Relaxed crystal structures

TaIrSi (F-43m), relaxed in HSE06:
{"group": "F-43m", "cell": {"a": 5.903}, "sites": [["Ta", "4a", 0, 0, 0], ["Si", "4b", 0.5, 0.5, 0.5], ["Ir", "4c", 0.25, 0.25, 0.25]]}

TaPtAl (F-43m), relaxed in HSE06:
{"group": "F-43m", "cell": {"a": 6.023}, "sites": [["Ta", "4a", 0, 0, 0], ["Al", "4b", 0.5, 0.5, 0.5], ["Pt", "4c", 0.25, 0.25, 0.25]]}

LiTaIrAl (F-43m), relaxed in HSE06:
{"group": "F-43m", "cell": {"a": 6.114}, "sites": [["Ta", "4a", 0, 0, 0], ["Al", "4b", 0.5, 0.5, 0.5], ["Ir", "4c", 0.25, 0.25, 0.25], ["Li", "4d", 0.75, 0.75, 0.75]]}

TaIrBe2 (F-43m), relaxed in HSE06:
{"group": "F-43m", "cell": {"a": 5.878}, "sites": [["Ta", "4a", 0, 0, 0], ["Be", "4b", 0.5, 0.5, 0.5], ["Ir", "4c", 0.25, 0.25, 0.25], ["Be", "4d", 0.75, 0.75, 0.75]]}

LiTaOsSi (F-43m), relaxed in HSE06:
{"group": "F-43m", "cell": {"a": 6.026}, "sites": [["Ta", "4a", 0, 0, 0], ["Si", "4b", 0.5, 0.5, 0.5], ["Os", "4c", 0.25, 0.25, 0.25], ["Li", "4d", 0.75, 0.75, 0.75]]}

Os2TaAl (Fm-3m), relaxed in HSE06:
{"group": "Fm-3m", "cell": {"a": 6.172}, "sites": [["Ta", "4a", 0, 0, 0], ["Al", "4b", 0.5, 0.5, 0.5], ["Os", "8c", 0.25, 0.25, 0.25]]}

TaReSi4 (F222), relaxed in HSE06:
{"group": "F222", "cell": {"a": 7.881, "b": 4.565, "c": 8.986}, "sites": [["Ta", "4a", 0, 0, 0], ["Re", "4c", 0.25, 0.25, 0.25], ["Si", "8e", 0.3341, 0, 0], ["Si", "8j", 0.5862, 0.25, 0.25]]}

TaIrGe (F-43m), relaxed in HSE06:
{"group": "F-43m", "cell": {"a": 5.97}, "sites": [["Ta", "4a", 0, 0, 0], ["Ge", "4b", 0.5, 0.5, 0.5], ["Ir", "4c", 0.25, 0.25, 0.25]]}

TaPtAl (Cmcm), relaxed in HSE06:
{"group": "Cmcm", "cell": {"a": 5.199, "b": 8.731, "c": 8.18}, "sites": [["Ta", "8f", 0, 0.3318, 0.063], ["Al", "4a", 0, 0, 0], ["Al", "4c", 0, 0.822, 0.25], ["Pt", "8g", 0.2527, 0.0815, 0.25]]}

TaPtAl (P63/mmc), relaxed in HSE06:
{"group": "P6_3/mmc", "cell": {"a": 4.424, "c": 5.57}, "sites": [["Ta", "2a", 0, 0, 0], ["Pt", "2c", "1/3", "2/3", 0.25], ["Al", "2d", "1/3", "2/3", 0.75]]}

TaPtAl (Pnma), no spin, relaxed in HSE06:
{"group": "Pnma", "cell": {"a": 6.592, "b": 3.779, "c": 7.541}, "sites": [["Ta", "4c", 0.0251, 0.25, 0.1618], ["Pt", "4c", 0.1472, 0.25, 0.5661], ["Al", "4c", 0.2741, 0.25, 0.871]]}
